Relaxed structures from a DFT study of these cases:
- an O vacancy with 2 N in place of 2 O beside it near the interface of amorphous SiO2 on amorphous InGaZnO4 (model 2)
- an O vacancy near the interface of amorphous SiO2 on amorphous InGaZnO4 (model 2)

They can include metastable forms and reference structures, such as a clean host or a free molecule. Learned potentials proposed many of the starting structures, and made any amorphous part.

A periodic cell (Ga20In20N2O147Si35Zn20, charge +4), relaxed in r2SCAN:
244
Lattice="11 0 0 0 11 0 0 0 26.7144" pbc="T T T"
O 4.833 3.147 -0.001
Zn 9.083 1.117 0.098
O 7.045 1.382 0.158
O 3.715 9.03 0.164
O 7.349 3.874 0.5
Zn 10.846 3.466 0.603
O 6.827 6.827 0.688
Zn 5.919 0.031 0.82
O 9.796 10.471 0.824
O 6.883 9.393 0.869
Ga 2.685 10.471 1.065
Zn 2.843 7.518 1.2
O 9.944 7.779 1.272
Zn 2.51 2.53 1.679
O 4.104 6.166 1.687
O 4.32 0.076 1.82
O 9.695 2.301 1.779
O 1.611 9.15 1.804
O 9.18 5.296 1.989
O 1.138 4.021 2.052
In 8.641 9.155 2.123
Zn 10.705 0.594 2.177
O 1.669 0.843 2.171
Zn 10.925 6.451 2.207
In 8.08 3.429 2.49
In 5.873 6.608 2.539
O 1.669 6.781 2.947
O 3.577 3.218 3.102
In 3.005 5.198 3.188
O 6.799 2.062 3.446
O 7.59 7.635 3.371
O 9.205 10.813 3.397
Ga 4.728 10.276 3.476
Ga 1.835 8.534 3.584
O 6.953 5.045 3.673
Ga 8.658 6.016 3.688
O 3.745 8.742 3.731
O 6.538 10.216 3.753
In 0.327 3.437 3.857
Zn 4.98 2.346 4.01
Zn 2.08 0.644 4.097
Ga 7.67 0.622 4.165
O 10.249 6.699 4.245
O 9.361 3.949 4.27
O 4.612 6.219 4.431
O 4.013 0.597 4.574
O 1.068 9.918 4.568
O 0.567 1.631 4.785
Zn 7.021 8.634 5.032
O 1.794 4.623 5.122
Zn 10.088 10.705 5.147
Ga 5.952 5.167 5.322
Ga 3.954 7.706 5.462
O 2.026 7.761 5.552
O 8.579 1.135 5.729
O 4.85 3.64 5.692
O 8.651 9.313 5.805
In 0.466 6.363 5.889
O 5.269 9.007 5.997
O 6.865 6.604 6.148
In 9.075 3.124 6.153
Ga 3.021 3.647 6.174
Ga 1.255 9.414 6.427
In 4.364 0.092 6.647
O 2.737 1.843 6.604
O 7.279 4.095 6.655
Ga 0.892 1.476 6.815
O 0.067 10.833 6.847
O 6.12 1.061 6.934
O 9.86 5.402 6.907
O 10.93 3.03 7.001
O 4.23 6.707 7.084
Ga 8.083 5.713 7.284
O 2.828 9.845 7.294
Zn 5.852 2.894 7.357
O 10.982 8.229 7.373
Ga 9.161 8.746 7.409
Zn 7.87 0.502 7.506
Zn 5.786 7.815 7.558
O 3.168 4.104 7.973
O 1.331 6.132 8.118
Zn 0.24 4.523 8.159
O 8.13 7.394 8.252
Ga 3.195 5.971 8.362
O 8.508 10.024 8.634
O 8.784 1.971 8.71
O 1.096 1.501 8.819
Zn 2.871 2.294 8.805
O 4.09 0.771 9.033
Ga 0.787 7.732 9.108
O 5.389 8.925 9.081
O 8.338 4.908 9.169
In 3.412 9.775 9.315
O 6.041 3.151 9.372
Ga 10.468 1.836 9.533
O 2.663 7.769 9.624
Ga 7.865 3.212 9.757
Ga 8.747 6.558 9.815
O 0.829 9.572 9.759
N 0.082 3.677 9.937
O 4.224 5.852 9.939
Zn 9.979 10.052 9.878
O 10.352 7.302 10.203
In 6.968 9.29 10.283
Ga 5.017 4.297 10.391
O 3.568 3.096 10.725
O 6.641 0.276 10.955
O 10.435 0.706 11.036
In 4.805 1.213 11.018
N 0.462 3.86 11.107
O 7.656 7.187 11.139
Ga 3.5 7.169 11.205
O 8.742 9.591 11.391
O 3.382 10.626 11.423
O 8.358 2.848 11.513
Ga 2.302 4.135 11.652
In 1.247 10.229 11.669
O 5.919 4.664 11.927
In 8.457 0.679 11.976
O 5.011 7.979 11.998
O 2.8 5.801 12.319
Zn 9.873 4.288 12.43
In 9.382 7.852 12.413
O 2.307 8.375 12.405
In 6.365 6.496 12.704
O 10.503 6.129 12.751
Zn 6.908 3.306 12.927
O 5.465 2.012 13.052
Zn 1.175 6.919 13.144
O 10.859 9.222 13.181
In 3.976 9.409 13.182
O 2.325 3.474 13.352
O 1.446 0.146 13.629
O 8.178 4.413 13.848
O 8.188 0.319 13.938
O 10.274 3.04 13.927
O 7.912 7.286 13.878
O 5.142 10.649 14.182
In 1.037 2.099 14.267
In 3.195 5.039 14.412
O 5.029 6.182 14.404
Si 0.467 10.061 14.435
Si 5.142 1.218 14.471
Si 9.219 3.788 14.948
O 3.661 1.674 15.042
O 1.898 6.579 15.051
O 10.461 0.042 15.233
O 3.791 8.33 15.311
Si 8.837 10.699 15.257
Si 7.922 7.773 15.443
O 1.312 9.133 15.419
O 8.852 9.082 15.39
Si 5.019 7.271 15.638
O 6.116 1.734 15.66
O 6.36 8.114 15.756
O 8.521 2.701 15.871
O 9.989 4.866 15.879
Si 2.268 7.933 15.899
O 1.594 2.983 15.975
O 3.962 4.019 16.224
Si 3.1 2.564 16.283
O 8.114 0.25 16.582
Si 7.457 1.721 16.574
O 8.414 6.748 16.564
O 4.58 6.426 16.927
Si 9.431 5.641 17.204
Si 4.738 4.894 17.431
O 6.279 4.526 17.467
O 2.317 7.871 17.476
O 3.201 1.848 17.688
O 7.265 2.246 18.078
O 10.533 6.377 18.114
O 8.71 4.566 18.164
O 0.783 0.81 18.455
Si 7.332 3.811 18.503
O 4.027 4.599 18.817
Si 2.07 1.767 18.861
Si 2.545 8 19.092
O 1.504 3.226 19.245
O 9.915 9.802 19.279
O 3.018 9.488 19.474
Si 10.891 0.075 19.618
O 3.686 7.008 19.616
Si 10.864 6.603 19.709
O 1.176 7.536 19.78
O 2.939 1.096 20.044
O 6.984 3.95 20.04
Si 3.853 5.514 20.176
O 9.951 1.163 20.39
O 0.093 5.151 20.408
O 9.72 7.463 20.468
Si 1.27 4.051 20.627
Si 9.325 9.025 20.628
Si 2.597 10.606 20.579
O 0.999 10.536 20.679
O 2.609 4.896 20.978
O 7.737 9.096 20.981
O 5.168 5.519 21.07
Si 6.408 4.555 21.421
Si 9.445 0.617 21.846
O 1.039 2.926 21.773
O 9.866 10.003 21.864
O 7.827 0.569 21.993
O 3.232 10.427 22.021
O 7.516 5.425 22.162
O 5.853 3.314 22.281
Si 7.298 10.03 22.263
O 5.711 9.883 22.36
O 10.141 1.533 22.979
Si 4.452 10.608 23.036
Si 0.572 2.276 23.171
O 8.923 7.368 23.328
O 4.883 1.12 23.369
O 9.754 4.952 23.397
Si 8.383 5.837 23.451
Si 5.332 2.634 23.617
O 7.91 9.688 23.742
O 1.502 1.21 24.011
O 3.994 3.37 24.22
O 0.629 3.465 24.259
O 1.047 6.006 24.295
Si 8.978 8.624 24.341
O 3.982 9.93 24.424
Si 10.905 4.871 24.494
O 6.498 2.769 24.755
O 7.627 5.572 24.831
O 3.323 7.333 24.825
O 10.424 9.134 24.772
Si 2.166 6.354 25.399
O 5.708 8.271 25.395
Si 4.132 8.637 25.356
Si 1.309 1.243 25.629
Si 3.54 3.517 25.747
O 8.306 8.102 25.776
O 2.835 4.949 25.98
O 10.36 4.872 26.053
O 10.883 1.784 26.187
O 2.462 2.341 26.299
O 1.648 10.789 26.269
Si 6.428 2.844 26.366
Si 6.859 8.17 26.485
O 1.43 7.13 26.623
In 8.481 5.69 26.681
In 0.133 8.965 26.677

A periodic cell (Ga20In20N2O147Si35Zn20, charge +4), relaxed in r2SCAN:
244
Lattice="11 0 0 0 11 0 0 0 26.7144" pbc="T T T"
In 8.51 5.73 0.035
O 7.098 1.359 0.059
O 3.65 8.992 0.137
O 7.383 3.85 0.537
Zn 10.864 3.462 0.643
O 6.82 6.837 0.721
Zn 5.927 0.071 0.804
O 9.741 10.441 0.784
O 6.847 9.401 0.86
Ga 2.656 10.441 1.037
Zn 2.807 7.485 1.2
O 9.868 7.726 1.213
Zn 2.535 2.497 1.692
O 4.071 6.14 1.686
O 4.309 0.051 1.764
O 1.538 9.139 1.769
Zn 10.678 0.581 2.075
O 1.662 0.815 2.131
O 9.897 2.417 2.081
O 1.204 4.021 2.052
O 9.171 5.295 2.062
In 8.589 9.11 2.125
Zn 10.858 6.49 2.272
In 8.089 3.433 2.545
In 5.841 6.562 2.56
O 1.62 6.783 2.932
O 3.629 3.208 3.068
In 2.934 5.157 3.16
O 6.792 2.01 3.352
O 7.563 7.608 3.413
Ga 4.714 10.253 3.426
O 9.199 10.745 3.378
Ga 1.785 8.536 3.562
In 0.186 3.353 3.75
O 6.916 5.024 3.716
O 3.699 8.731 3.665
O 6.527 10.2 3.711
Ga 8.636 5.973 3.796
Zn 5.003 2.341 4.003
Ga 7.673 0.601 4.126
Zn 2.092 0.65 4.06
O 10.188 6.794 4.312
O 9.319 4.045 4.387
O 4.596 6.208 4.411
O 4.011 0.587 4.513
O 1.064 9.93 4.553
O 0.557 1.596 4.753
Zn 6.974 8.64 5.024
Zn 10.229 10.95 5.034
O 1.772 4.613 5.065
Ga 5.907 5.174 5.369
Ga 3.892 7.689 5.403
O 1.971 7.755 5.529
O 8.639 1.206 5.619
O 4.824 3.622 5.703
In 0.437 6.306 5.895
O 5.189 8.994 5.936
O 8.392 9.468 6.029
Ga 2.973 3.639 6.136
O 6.854 6.599 6.22
In 9.11 3.144 6.289
Ga 1.2 9.394 6.413
In 4.343 0.081 6.58
O 2.742 1.821 6.562
O 6.169 0.978 6.742
O 7.249 4.08 6.694
O 0.043 10.844 6.831
Ga 0.918 1.458 6.851
O 0.065 3.074 6.909
O 9.832 5.363 7
O 4.201 6.657 6.999
Zn 7.881 0.203 7.207
Zn 5.887 2.775 7.272
O 2.78 9.86 7.26
Ga 8.044 5.688 7.373
O 10.941 8.235 7.398
Zn 5.723 7.802 7.494
Ga 9.126 8.719 7.488
O 3.036 4.106 7.946
O 1.334 6.164 8.071
Zn 0.381 4.478 8.151
Ga 3.191 5.98 8.322
O 8.183 7.342 8.393
O 8.907 2.046 8.585
O 8.488 10.027 8.7
O 1.109 1.507 8.848
Zn 2.894 2.291 8.77
O 4.179 0.794 8.854
O 5.408 8.894 9.019
Ga 0.813 7.715 9.134
O 8.207 4.847 9.232
In 3.448 9.787 9.235
O 5.993 3.003 9.336
Ga 10.486 1.858 9.596
O 2.725 7.757 9.583
Ga 7.848 3.091 9.68
O 4.329 5.861 9.82
O 0.818 9.525 9.817
Ga 8.878 6.408 9.883
Zn 9.995 10.091 9.856
N 0.137 3.722 9.955
Ga 5.107 4.32 10.319
O 10.495 7.094 10.278
In 6.941 8.932 10.366
O 3.637 3.126 10.698
In 4.951 1.289 10.812
O 10.398 0.695 11.05
N 0.63 4.032 11.044
Ga 3.712 7.215 11.13
O 3.402 10.807 11.21
O 7.863 7.005 11.281
O 7.933 2.416 11.381
O 8.771 9.481 11.358
O 6.286 10.751 11.358
Ga 2.483 4.253 11.609
In 1.367 10.335 11.647
O 5.344 7.928 11.831
O 5.918 4.662 11.889
In 8.314 0.459 11.963
O 3.045 5.887 12.286
O 2.694 8.56 12.302
In 9.528 7.87 12.458
In 4.531 9.674 12.699
Zn 6.876 3.238 12.84
Zn 10.883 4.624 12.811
In 6.606 6.311 12.893
O 5.412 1.978 12.992
O 10.883 6.437 12.995
Zn 1.478 7.405 13.22
O 0.088 9.259 13.194
O 1.98 3.824 13.359
O 1.451 0.348 13.573
O 10.124 3.21 13.83
O 8.178 0.155 13.936
O 7.855 4.52 13.896
O 8.098 7.342 13.97
In 0.885 2.207 14.311
O 4.883 10.736 14.316
In 3.215 5.261 14.39
O 5.091 6.347 14.444
Si 0.595 10.209 14.433
Si 5.035 1.313 14.455
Si 9.012 3.902 14.857
O 3.599 1.972 14.951
O 2.005 6.821 15.08
O 10.502 0.168 15.171
Si 8.899 10.708 15.28
Si 8.039 7.852 15.525
O 3.919 8.494 15.499
O 9.046 9.111 15.519
O 1.452 9.369 15.48
O 6.051 1.753 15.645
O 8.457 2.706 15.749
Si 5.117 7.432 15.702
O 6.484 8.255 15.748
O 9.832 4.938 15.803
O 1.483 3.108 15.985
Si 2.399 8.148 15.975
Si 3.016 2.756 16.247
O 3.857 4.225 16.226
Si 7.417 1.739 16.519
O 8.129 0.292 16.558
O 8.4 6.824 16.694
O 4.752 6.55 17.002
Si 9.404 5.652 17.216
Si 4.742 5.001 17.439
O 6.238 4.475 17.452
O 2.319 7.966 17.546
O 3.157 1.977 17.618
O 7.278 2.241 18.039
O 8.687 4.555 18.15
O 10.565 6.314 18.115
O 0.774 0.863 18.43
Si 7.309 3.796 18.489
Si 2.058 1.833 18.817
O 4.007 4.692 18.812
Si 2.536 8.051 19.159
O 1.47 3.27 19.253
O 9.953 9.832 19.257
Si 10.886 0.136 19.603
O 3.004 9.531 19.568
Si 10.858 6.607 19.707
O 3.672 7.064 19.706
O 1.155 7.558 19.809
O 2.967 1.159 19.966
O 6.971 3.943 20.032
Si 3.839 5.549 20.204
O 9.901 1.196 20.36
O 9.688 7.48 20.416
O 0.078 5.177 20.455
Si 1.255 4.073 20.648
Si 9.319 9.048 20.582
Si 2.596 10.715 20.595
O 0.995 10.678 20.704
O 7.725 9.119 20.922
O 2.602 4.905 20.997
O 5.16 5.503 21.091
Si 6.386 4.517 21.424
Si 9.409 0.629 21.813
O 1.022 2.939 21.789
O 9.846 10.019 21.829
O 7.792 0.574 21.965
O 3.227 10.628 22.047
O 5.818 3.25 22.246
O 7.474 5.359 22.227
Si 7.267 10.03 22.212
O 5.676 9.877 22.303
O 10.097 1.534 22.961
Si 4.464 10.619 23.052
Si 0.533 2.264 23.167
O 8.882 7.346 23.327
O 9.721 4.929 23.435
O 5 1.067 23.515
Si 8.352 5.814 23.495
Si 5.364 2.621 23.632
O 7.873 9.681 23.695
O 1.443 1.185 24.013
O 3.999 3.326 24.214
O 0.574 3.418 24.293
O 1.03 5.952 24.298
Si 8.927 8.618 24.321
O 3.948 9.869 24.382
Si 10.876 4.838 24.525
O 6.545 2.863 24.738
O 3.304 7.283 24.802
O 10.367 9.152 24.761
O 7.638 5.588 24.904
Si 4.093 8.595 25.338
Si 2.156 6.306 25.393
O 5.668 8.236 25.403
Si 1.274 1.229 25.631
Si 3.545 3.474 25.742
O 8.256 8.132 25.762
O 2.839 4.907 25.972
O 10.35 4.845 26.091
O 10.835 1.751 26.236
O 1.603 10.767 26.249
O 2.444 2.312 26.287
Si 6.468 2.859 26.35
Zn 9.047 0.935 26.538
Si 6.82 8.165 26.491
O 1.41 7.096 26.603
O 4.855 3.095 26.692
In 0.112 8.917 26.652

A periodic cell (Ga20In20N2O147Si35Zn20), relaxed in r2SCAN:
244
Lattice="11 0 0 0 11 0 0 0 26.7144" pbc="T T T"
O 6.979 1.448 0.138
In 8.407 5.795 0.095
O 3.514 9.041 0.142
In 10.99 9.022 0.05
Zn 9.016 1.137 0.214
O 7.233 3.958 0.538
Zn 10.705 3.501 0.624
O 6.706 6.915 0.736
O 6.792 9.488 0.898
Zn 5.894 0.18 0.983
O 9.739 10.526 0.977
Ga 2.538 10.511 1.094
Zn 2.661 7.553 1.233
O 9.725 7.779 1.266
Zn 2.332 2.549 1.712
O 3.962 6.232 1.677
O 4.223 0.036 1.783
O 9.512 2.378 1.764
O 1.429 9.17 1.801
O 0.993 4.062 2.028
O 1.616 0.841 2.139
O 9.073 5.312 2.081
In 8.488 9.208 2.247
Zn 10.713 6.529 2.328
Zn 10.549 0.72 2.432
In 7.885 3.42 2.57
In 5.723 6.648 2.583
O 3.533 3.319 2.932
O 1.491 6.827 2.916
In 2.843 5.237 3.177
O 6.593 1.98 3.349
O 7.472 7.626 3.45
Ga 4.555 10.247 3.45
O 8.927 10.793 3.524
O 6.749 5.059 3.643
Ga 1.615 8.579 3.624
O 3.52 8.746 3.692
O 6.355 10.165 3.743
In 0.072 3.605 3.838
Ga 8.494 5.968 3.82
Zn 4.805 2.385 3.994
Zn 1.913 0.815 4.228
O 0.152 1.62 4.23
Ga 7.345 0.639 4.413
O 9.125 4.049 4.367
O 4.442 6.262 4.408
O 10.082 6.709 4.39
O 3.852 0.613 4.47
O 0.903 10.006 4.604
O 1.573 4.657 5.047
Zn 10.073 0.07 5.131
Zn 6.876 8.667 5.104
Ga 5.726 5.148 5.327
Ga 3.706 7.716 5.44
O 1.781 7.776 5.522
O 8.608 1.305 5.631
O 4.571 3.641 5.561
O 5.018 9.012 5.95
Ga 2.78 3.629 6.112
In 0.252 6.339 6.095
O 8.313 9.523 6.093
O 6.16 0.929 6.238
O 2.386 1.806 6.242
O 6.648 6.733 6.152
In 8.964 3.233 6.353
O 7.006 4.23 6.431
In 4.267 0.075 6.5
Ga 1.067 9.483 6.453
O 10.988 10.991 6.911
O 3.962 6.679 7.018
O 10.906 3.099 7.135
O 9.526 5.329 7.054
Zn 6.143 2.646 7.246
Zn 7.875 0.364 7.3
Ga 0.853 1.548 7.295
O 2.676 9.849 7.252
Ga 7.728 5.787 7.357
O 10.853 8.316 7.426
Zn 5.546 7.762 7.473
Ga 9.014 8.761 7.572
O 2.838 4.144 7.865
O 8.027 2.267 8.096
O 1.044 6.089 8.162
Ga 2.964 5.962 8.359
O 8.203 7.34 8.431
Zn 10.872 4.496 8.517
O 4.347 0.589 8.578
O 8.332 10.042 8.775
Zn 3.347 2.559 8.875
O 1.581 1.721 8.988
O 5.383 3.012 8.987
O 7.285 5.133 9.113
O 5.393 8.681 9.078
Ga 0.68 7.816 9.21
In 3.506 9.661 9.166
O 2.596 7.663 9.534
Ga 8.659 2.699 9.774
Ga 5.705 4.612 9.822
O 4.213 5.707 9.806
O 9.893 1.32 9.896
Ga 8.846 6.077 9.878
O 0.654 9.617 9.952
Zn 9.857 10.39 9.965
N 9.737 4.297 10.165
O 10.311 7.234 10.261
In 7.055 8.834 10.287
In 5.25 1.224 10.399
Ga 0.564 1.739 10.449
O 3.657 2.539 10.862
O 3.552 10.564 11.05
O 7.393 2.133 11.076
Ga 3.71 7.061 11.126
O 7.888 6.98 11.227
O 6.151 10.554 11.289
O 8.757 9.657 11.513
O 5.708 4.56 11.775
In 1.59 10.193 11.774
Ga 3.808 3.963 11.913
O 5.334 7.808 11.876
Zn 10.309 4.648 11.99
N 0.789 1.126 12.101
O 2.721 8.267 12.238
O 3.089 5.667 12.271
In 9.661 7.914 12.306
In 7.693 0.363 12.372
Zn 7.013 3.299 12.661
O 10.809 6.266 12.84
In 6.673 6.371 12.819
In 4.423 9.613 12.759
Zn 1.448 7.116 13.158
O 6.147 1.803 13.441
O 0.353 9.002 13.36
O 3.101 3.394 13.513
O 8.12 4.702 13.457
In 1.18 2.202 13.74
O 10.419 3.534 13.666
O 2.488 10.45 13.826
O 8.931 0.759 13.861
O 8.167 7.534 13.89
O 5.608 10.445 14.204
In 3.398 5.194 14.412
O 5.299 6.245 14.466
Si 1.157 9.873 14.519
Si 9.209 4.12 14.592
Si 5.627 0.971 14.745
O 0.176 0.078 14.988
Si 9.547 0.02 15.125
O 2.096 6.594 15.134
O 4.187 1.502 15.287
O 8.975 9.525 15.308
O 8.3 3.072 15.427
Si 8.179 8.14 15.394
O 1.702 2.637 15.613
O 4.035 8.24 15.663
O 9.817 5.091 15.756
Si 5.326 7.267 15.765
O 6.615 8.194 15.846
O 1.464 9.006 15.849
O 6.632 1.162 16.021
Si 3.2 2.461 16.106
Si 2.519 7.833 16.121
O 3.933 4.017 16.207
O 9.218 0.823 16.483
Si 8.005 1.88 16.481
O 8.875 7.303 16.574
O 5.135 6.248 17.013
Si 9.392 5.881 17.112
Si 4.679 4.772 17.485
O 3.098 1.976 17.63
O 2.57 7.529 17.691
O 5.926 3.902 17.933
O 8.236 5.096 17.93
O 7.993 2.447 17.995
O 10.569 6.176 18.184
O 0.714 0.81 18.404
Si 7.424 3.845 18.545
O 3.629 4.867 18.68
Si 1.986 1.798 18.771
O 1.377 3.214 19.26
Si 2.579 7.933 19.259
O 9.86 9.784 19.261
O 2.998 9.469 19.506
Si 10.835 0.072 19.564
Si 10.854 6.56 19.742
O 1.121 7.554 19.818
O 2.88 1.109 19.939
O 3.636 7.05 20.087
O 7.405 3.869 20.156
Si 3.795 5.456 20.19
O 9.897 1.148 20.354
O 9.672 7.435 20.445
O 0.128 5.164 20.538
Si 2.55 10.648 20.535
Si 9.277 9 20.606
O 0.951 10.545 20.629
Si 1.252 3.996 20.674
O 5.267 5.228 20.734
O 7.684 9.062 20.96
O 2.655 4.724 21.06
Si 6.502 4.437 21.382
Si 9.374 0.601 21.798
O 0.973 2.854 21.783
O 9.809 9.99 21.836
O 7.752 0.548 21.896
O 3.182 10.565 21.99
O 5.869 3.226 22.243
Si 7.221 10.021 22.218
O 7.332 5.467 22.274
O 5.629 9.884 22.307
O 10.021 1.523 22.949
Si 4.394 10.624 23.031
Si 0.451 2.26 23.185
O 4.902 1.099 23.437
O 9.614 4.988 23.41
O 8.805 7.408 23.362
Si 8.257 5.883 23.53
Si 5.316 2.638 23.624
O 7.826 9.736 23.704
O 1.374 1.209 24.022
O 3.955 3.371 24.178
O 0.473 3.48 24.228
O 0.935 6.005 24.279
Si 8.861 8.674 24.375
O 3.866 9.903 24.364
Si 10.774 4.891 24.506
O 6.473 2.856 24.75
O 3.215 7.339 24.801
O 10.302 9.177 24.825
O 7.556 5.648 24.936
Si 2.052 6.37 25.392
O 5.576 8.328 25.443
Si 3.992 8.653 25.369
Si 1.203 1.26 25.65
Si 3.46 3.52 25.711
O 8.153 8.197 25.784
O 2.747 4.954 25.915
O 10.234 4.903 26.055
O 10.784 1.825 26.19
O 2.378 2.357 26.242
O 1.534 10.8 26.251
Si 6.369 2.916 26.371
Si 6.731 8.259 26.54
O 1.298 7.146 26.592
O 4.759 3.173 26.661

A periodic cell (Ga20In20N2O147Si35Zn20, charge +3, net moment 1 μB), relaxed in r2SCAN:
244
Lattice="11 0 0 0 11 0 0 0 26.7144" pbc="T T T"
Zn 9.073 1.086 0.116
O 7.03 1.361 0.138
O 3.7 9.018 0.164
O 7.337 3.859 0.511
Zn 10.812 3.441 0.64
O 6.828 6.824 0.704
O 9.799 10.443 0.842
Zn 5.919 0.032 0.861
O 6.884 9.388 0.887
Ga 2.673 10.462 1.076
Zn 2.844 7.504 1.215
O 9.932 7.74 1.287
Zn 2.456 2.528 1.706
O 4.113 6.152 1.691
O 4.311 0.046 1.835
O 9.64 2.26 1.758
O 1.589 9.139 1.8
O 9.165 5.264 2.011
O 1.079 3.995 2.105
In 8.64 9.128 2.15
Zn 10.689 0.59 2.21
O 1.658 0.821 2.17
Zn 10.916 6.399 2.223
In 8.061 3.402 2.516
In 5.879 6.588 2.562
O 1.67 6.766 2.913
O 3.579 3.215 3.075
In 3.007 5.191 3.201
O 6.764 2.025 3.422
O 7.604 7.603 3.4
O 9.181 10.801 3.399
Ga 4.716 10.248 3.498
Ga 1.799 8.508 3.587
O 6.94 5.026 3.698
Ga 8.663 5.965 3.73
O 3.713 8.721 3.717
O 6.529 10.196 3.756
Zn 4.955 2.33 4.019
In 0.317 3.453 3.967
Zn 2.073 0.623 4.105
Ga 7.651 0.614 4.181
O 9.323 3.928 4.304
O 10.27 6.626 4.278
O 4.614 6.212 4.429
O 3.999 0.578 4.576
O 1.044 9.9 4.564
O 0.525 1.573 4.745
Zn 7.007 8.626 5.048
O 1.821 4.635 5.112
Zn 10.094 10.741 5.139
Ga 5.934 5.149 5.348
Ga 3.916 7.696 5.447
O 1.986 7.738 5.532
O 8.589 1.164 5.713
O 4.822 3.619 5.68
O 8.652 9.303 5.789
In 0.44 6.326 5.968
O 5.235 8.998 5.972
In 9.07 3.15 6.241
Ga 3 3.629 6.184
O 6.815 6.615 6.196
Ga 1.232 9.396 6.425
O 2.716 1.82 6.566
O 7.222 4.096 6.649
In 4.339 0.104 6.668
Ga 0.872 1.479 6.832
O 0.047 3.132 6.842
O 6.123 1.059 6.886
O 0.055 10.825 6.853
O 9.769 5.377 6.969
O 4.173 6.681 7.052
O 2.814 9.808 7.276
Zn 5.821 2.878 7.372
Ga 7.992 5.722 7.351
O 10.971 8.21 7.387
Ga 9.152 8.752 7.402
Zn 7.88 0.534 7.479
Zn 5.712 7.801 7.54
O 3.193 4.073 7.976
O 1.303 6.083 8.089
Zn 0.143 4.495 8.248
O 8.165 7.426 8.306
Ga 3.175 5.94 8.356
O 8.866 2.064 8.604
O 8.509 10.069 8.595
O 1.084 1.51 8.79
Zn 2.857 2.28 8.817
O 4.087 0.741 8.954
Ga 0.775 7.686 9.128
O 5.368 8.894 9.061
O 8.043 4.968 9.192
In 3.389 9.746 9.299
O 6.02 3.048 9.399
Ga 10.531 1.968 9.617
O 2.659 7.711 9.596
Ga 7.887 3.195 9.734
Ga 8.784 6.506 9.835
O 0.833 9.533 9.755
Zn 10.025 10.167 9.769
O 4.278 5.833 9.887
N 10.732 3.822 9.995
In 6.996 9.201 10.227
O 10.411 7.16 10.261
Ga 5.031 4.271 10.388
O 3.578 3.064 10.712
In 4.851 1.22 10.937
O 6.565 0.102 11.016
O 10.47 0.722 11.024
N 0.379 4.016 11.15
Ga 3.542 7.124 11.164
O 7.712 7.189 11.162
O 8.802 9.589 11.283
O 3.377 10.655 11.355
O 8.174 2.644 11.459
Ga 2.229 4.079 11.591
In 1.244 10.291 11.643
In 8.42 0.603 11.95
O 5.873 4.67 11.954
O 5.043 7.943 11.96
O 2.803 5.777 12.26
In 9.415 7.937 12.418
O 2.355 8.411 12.359
Zn 10.15 4.54 12.573
In 6.43 6.483 12.707
Zn 6.947 3.308 12.869
O 10.554 6.351 13.021
O 5.495 2.011 13.069
O 10.875 9.343 13.143
In 4.033 9.432 13.081
Zn 1.282 7.007 13.159
O 2.314 3.501 13.338
O 1.514 0.191 13.626
O 8.242 4.504 13.724
O 8.245 0.253 13.93
O 10.27 3.06 13.932
O 7.913 7.393 13.88
O 5.116 10.646 14.181
In 1.043 2.13 14.265
In 3.284 5.055 14.313
O 5.097 6.213 14.41
Si 0.532 10.108 14.415
Si 5.129 1.215 14.464
Si 9.185 3.831 14.89
O 3.651 1.704 15.025
O 1.998 6.569 15.049
O 10.532 0.07 15.246
O 3.838 8.358 15.308
Si 8.91 10.71 15.269
O 1.343 9.114 15.365
Si 7.949 7.817 15.458
O 8.918 9.1 15.472
Si 5.061 7.307 15.642
O 6.065 1.639 15.719
O 8.352 2.798 15.758
O 6.394 8.158 15.801
O 9.968 4.852 15.876
Si 2.324 7.941 15.875
O 1.575 2.955 16.009
O 3.957 4.045 16.199
Si 3.099 2.587 16.272
O 8.215 0.325 16.579
Si 7.443 1.736 16.552
O 8.415 6.748 16.554
O 4.617 6.451 16.927
Si 9.427 5.642 17.194
Si 4.732 4.912 17.41
O 6.266 4.515 17.476
O 2.337 7.899 17.459
O 3.235 1.887 17.689
O 7.299 2.253 18.067
O 10.537 6.371 18.105
O 8.703 4.585 18.172
O 0.811 0.822 18.452
Si 7.332 3.813 18.502
O 4.009 4.627 18.795
Si 2.097 1.785 18.852
Si 2.557 8.017 19.072
O 1.515 3.233 19.255
O 9.941 9.813 19.275
O 3.025 9.505 19.462
Si 10.914 0.091 19.612
O 3.696 7.033 19.619
Si 10.876 6.608 19.693
O 1.186 7.546 19.754
O 2.963 1.109 20.038
O 6.99 3.932 20.046
Si 3.86 5.531 20.16
O 9.966 1.173 20.384
O 0.109 5.163 20.407
O 9.738 7.472 20.46
Si 1.285 4.062 20.633
Si 9.347 9.035 20.622
Si 2.616 10.621 20.571
O 1.018 10.559 20.682
O 2.625 4.912 20.977
O 5.184 5.524 21.044
O 7.758 9.103 20.976
Si 6.405 4.546 21.42
Si 9.461 0.624 21.84
O 1.056 2.944 21.786
O 9.886 10.011 21.859
O 7.844 0.572 21.989
O 3.258 10.43 22.009
O 7.51 5.404 22.181
O 5.825 3.316 22.279
Si 7.32 10.031 22.264
O 5.732 9.88 22.364
O 10.152 1.541 22.971
Si 4.468 10.6 23.038
Si 0.583 2.281 23.179
O 8.908 7.359 23.335
O 4.896 1.111 23.378
O 9.748 4.944 23.419
Si 8.376 5.826 23.47
Si 5.324 2.632 23.624
O 7.935 9.693 23.74
O 1.505 1.21 24.018
O 3.979 3.352 24.227
O 0.628 3.462 24.273
O 1.042 5.997 24.308
Si 8.981 8.612 24.354
O 3.986 9.91 24.414
Si 10.9 4.863 24.519
O 6.494 2.781 24.753
O 3.325 7.32 24.823
O 10.434 9.1 24.787
O 7.626 5.569 24.854
Si 2.168 6.346 25.406
O 5.706 8.265 25.41
Si 4.128 8.626 25.362
Si 1.302 1.236 25.639
Si 3.531 3.502 25.759
O 8.298 8.106 25.784
O 2.837 4.941 25.984
O 10.355 4.857 26.076
O 10.873 1.77 26.19
O 2.447 2.339 26.311
O 1.653 10.782 26.266
Si 6.423 2.833 26.368
Si 6.856 8.168 26.503
O 1.434 7.12 26.627
O 4.828 3.13 26.712
In 8.475 5.676 26.711
In 0.13 8.942 26.704
